Relaxed crystal structures

Nb2N3 (R-3c), relaxed in r2SCAN:
{"group": "R-3c", "cell": {"a": 5.272, "c": 14.411}, "sites": [["Nb", "12c", 0, 0, 0.3548], ["N", "18e", 0.3085, 0, 0.25]]}

Nb2N3 (C2/c), relaxed in r2SCAN:
{"group": "C2/c", "cell": {"a": 5.42, "b": 8.846, "c": 5.294, "beta": 110.37}, "sites": [["Nb", "4e", 0, 0.4129, 0.25], ["Nb", "4e", 0, 0.7715, 0.25], ["N", "4d", 0.25, 0.25, 0.5], ["N", "8f", 0.7253, 0.0894, 0.4969]]}

Nb5N7 (Immm), relaxed in r2SCAN:
{"group": "Immm", "cell": {"a": 3.094, "b": 22.393, "c": 4.115}, "sites": [["Nb", "2a", 0, 0, 0], ["Nb", "4g", 0, 0.4184, 0], ["Nb", "4g", 0, 0.2914, 0], ["N", "2c", 0.5, 0.5, 0], ["N", "4h", 0, 0.4363, 0.5], ["N", "4h", 0, 0.1431, 0.5], ["N", "4h", 0, 0.2766, 0.5]]}

Nb5N7 (Immm), relaxed in PBEsol:
{"group": "Immm", "cell": {"a": 3.063, "b": 21.808, "c": 4.15}, "sites": [["Nb", "2a", 0, 0, 0], ["Nb", "4g", 0, 0.4226, 0], ["Nb", "4g", 0, 0.2914, 0], ["N", "2c", 0.5, 0.5, 0], ["N", "4h", 0, 0.433, 0.5], ["N", "4h", 0, 0.1424, 0.5], ["N", "4h", 0, 0.2779, 0.5]]}

Nb5N7 (C2/m), relaxed in r2SCAN:
{"group": "C2/m", "cell": {"a": 9.791, "b": 4.206, "c": 6.813, "beta": 98.78}, "sites": [["Nb", "2a", 0, 0, 0], ["Nb", "4i", 0.7138, 0, 0.1392], ["Nb", "4i", 0.1302, 0, 0.4321], ["N", "2b", 0, 0.5, 0], ["N", "4i", 0.2139, 0, 0.1506], ["N", "4i", 0.9271, 0, 0.2859], ["N", "4i", 0.6585, 0, 0.4227]]}

Nb5N7 (C2/m), relaxed in r2SCAN:
{"group": "C2/m", "cell": {"a": 9.914, "b": 4.211, "c": 6.877, "beta": 99.7}, "sites": [["Nb", "2a", 0, 0, 0], ["Nb", "4i", 0.3923, 0, 0.2401], ["Nb", "4i", 0.1453, 0, 0.4364], ["N", "2b", 0, 0.5, 0], ["N", "4i", 0.2034, 0, 0.156], ["N", "4i", 0.93, 0, 0.2827], ["N", "4i", 0.6338, 0, 0.4547]]}
